Relaxed crystal structures

RbCuFeS2 (I-4m2), relaxed in r2SCAN+rVV10:
{"group": "I-4m2", "cell": {"a": 3.917, "c": 13.262}, "sites": [["Rb", "2a", 0, 0, 0], ["Fe", "2c", 0, 0.5, 0.25], ["Cu", "2d", 0, 0.5, 0.75], ["S", "4e", 0, 0, 0.3481]]}

RbNi2S3 (R-3m), relaxed in r2SCAN+rVV10:
{"group": "R-3m", "cell": {"a": 6.585, "c": 19.919}, "sites": [["Rb", "6c", 0, 0, 0.1945], ["Ni", "3a", 0, 0, 0], ["Ni", "9e", 0.5, 0, 0], ["S", "18h", 0.1712, 0.3424, 0.0568]]}

RbTlNi3S4 (Fmm2), relaxed in r2SCAN+rVV10:
{"group": "Fmm2", "cell": {"a": 5.767, "b": 9.906, "c": 13.382}, "sites": [["Rb", "4a", 0, 0, 0.334], ["Tl", "4a", 0, 0, 0.6373], ["Ni", "4a", 0, 0, 0.0084], ["Ni", "8b", 0.25, 0.25, 0.008], ["S", "8c", 0, 0.1679, 0.1158], ["S", "8c", 0, 0.1665, 0.9003]]}

RbTlNi4S4 (P4/mmm), relaxed in r2SCAN+rVV10:
{"group": "P4/mmm", "cell": {"a": 3.682, "c": 13.461}, "sites": [["Rb", "1a", 0, 0, 0], ["Tl", "1d", 0.5, 0.5, 0.5], ["Ni", "4i", 0, 0.5, 0.2523], ["S", "2h", 0.5, 0.5, 0.1539], ["S", "2g", 0, 0, 0.3513]]}

RbNi4S4 (Cmmm), relaxed in r2SCAN+rVV10:
{"group": "Cmmm", "cell": {"a": 5.131, "b": 14.057, "c": 5.13}, "sites": [["Rb", "2a", 0, 0, 0], ["Ni", "8m", 0.25, 0.25, 0.2498], ["S", "4i", 0, 0.3447, 0], ["S", "4j", 0, 0.1557, 0.5]]}

RbTlNi3S4 (R3m), relaxed in r2SCAN+rVV10:
{"group": "R3m", "cell": {"a": 5.725, "c": 21.134}, "sites": [["Rb", "3a", 0, 0, 0.11], ["Tl", "3a", 0, 0, 0.9137], ["Ni", "9b", 0.5003, 0.4997, -0.0012], ["S", "3a", 0, 0, 0.2644], ["S", "3a", 0, 0, 0.4005], ["S", "3a", 0, 0, 0.5967], ["S", "3a", 0, 0, 0.7339]]}

Rb3Ni6S8 (Amm2), relaxed in r2SCAN+rVV10:
{"group": "Amm2", "cell": {"a": 5.732, "b": 9.832, "c": 13.624}, "sites": [["Rb", "2a", 0, 0, 0.337], ["Rb", "2a", 0, 0, 0.6853], ["Rb", "2b", 0.5, 0, 0.1591], ["Ni", "2a", 0, 0, 0.0013], ["Ni", "2b", 0.5, 0, 0.5003], ["Ni", "8f", 0.245, 0.2553, 0.0012], ["S", "4d", 0, 0.168, 0.1079], ["S", "4d", 0, 0.1675, 0.8966], ["S", "4e", 0.5, 0.1658, 0.6072], ["S", "4e", 0.5, 0.1685, 0.395]]}

RbTlNi3S4 (Cmmm), relaxed in r2SCAN+rVV10:
{"group": "Cmmm", "cell": {"a": 5.797, "b": 9.921, "c": 13.056}, "sites": [["Rb", "4k", 0, 0, 0.3368], ["Tl", "4l", 0, 0.5, 0.1486], ["Ni", "2a", 0, 0, 0], ["Ni", "4e", 0.25, 0.25, 0], ["Ni", "2c", 0.5, 0, 0.5], ["Ni", "4f", 0.25, 0.25, 0.5], ["S", "8n", 0, 0.1677, 0.1101], ["S", "8n", 0, 0.3333, 0.39]]}
